Relaxed crystal structures

TaPt3 (Pmmn), relaxed in r2SCAN:
{"group": "Pmmn", "origin": 2, "cell": {"a": 4.584, "b": 5.563, "c": 4.892}, "sites": [["Ta", "2a", 0.25, 0.25, 0.1596], ["Pt", "2b", 0.25, 0.75, 0.1581], ["Pt", "4e", 0.25, -0.0001, 0.6658]]}

TaRuP (Pnma), relaxed in r2SCAN:
{"group": "Pnma", "cell": {"a": 6.301, "b": 3.71, "c": 7.162}, "sites": [["Ta", "4c", 0.0244, 0.25, 0.1718], ["Ru", "4c", 0.1451, 0.25, 0.5636], ["P", "4c", 0.2677, 0.25, 0.8753]]}

Ta4BTe8 (Pbam), relaxed in r2SCAN:
{"group": "Pbam", "cell": {"a": 11.707, "b": 16.948, "c": 3.633}, "sites": [["Ta", "4g", 0.1508, 0.0789, 0], ["Ta", "4h", 0.0755, 0.931, 0.5], ["B", "2a", 0, 0, 0], ["Te", "4g", 0.1402, 0.6776, 0], ["Te", "4g", 0.2092, 0.8345, 0], ["Te", "4h", 0.0786, 0.1922, 0.5], ["Te", "4h", 0.2055, 0.5022, 0.5]]}

TaNi3 (P21/m), relaxed in r2SCAN:
{"group": "P2_1/m", "cell": {"a": 4.5, "b": 5.073, "c": 8.562, "beta": 100.86}, "sites": [["Ta", "2e", 0.1122, 0.25, 0.3782], ["Ta", "2e", 0.2896, 0.25, 0.8725], ["Ni", "2e", 0.7013, 0.25, 0.1266], ["Ni", "2e", 0.8661, 0.25, 0.6238], ["Ni", "4f", 0.2053, 0.0013, 0.1233], ["Ni", "4f", 0.3864, 0.5026, 0.6268]]}

TaRhP (Pnma), relaxed in r2SCAN:
{"group": "Pnma", "cell": {"a": 6.318, "b": 3.73, "c": 7.161}, "sites": [["Ta", "4c", 0.0302, 0.25, 0.1655], ["Rh", "4c", 0.1495, 0.25, 0.5629], ["P", "4c", 0.265, 0.25, 0.8729]]}

TaFeP (Pnma), relaxed in r2SCAN:
{"group": "Pnma", "cell": {"a": 6.08, "b": 3.568, "c": 6.877}, "sites": [["Ta", "4c", 0.0206, 0.25, 0.1769], ["Fe", "4c", 0.141, 0.25, 0.5636], ["P", "4c", 0.278, 0.25, 0.8817]]}
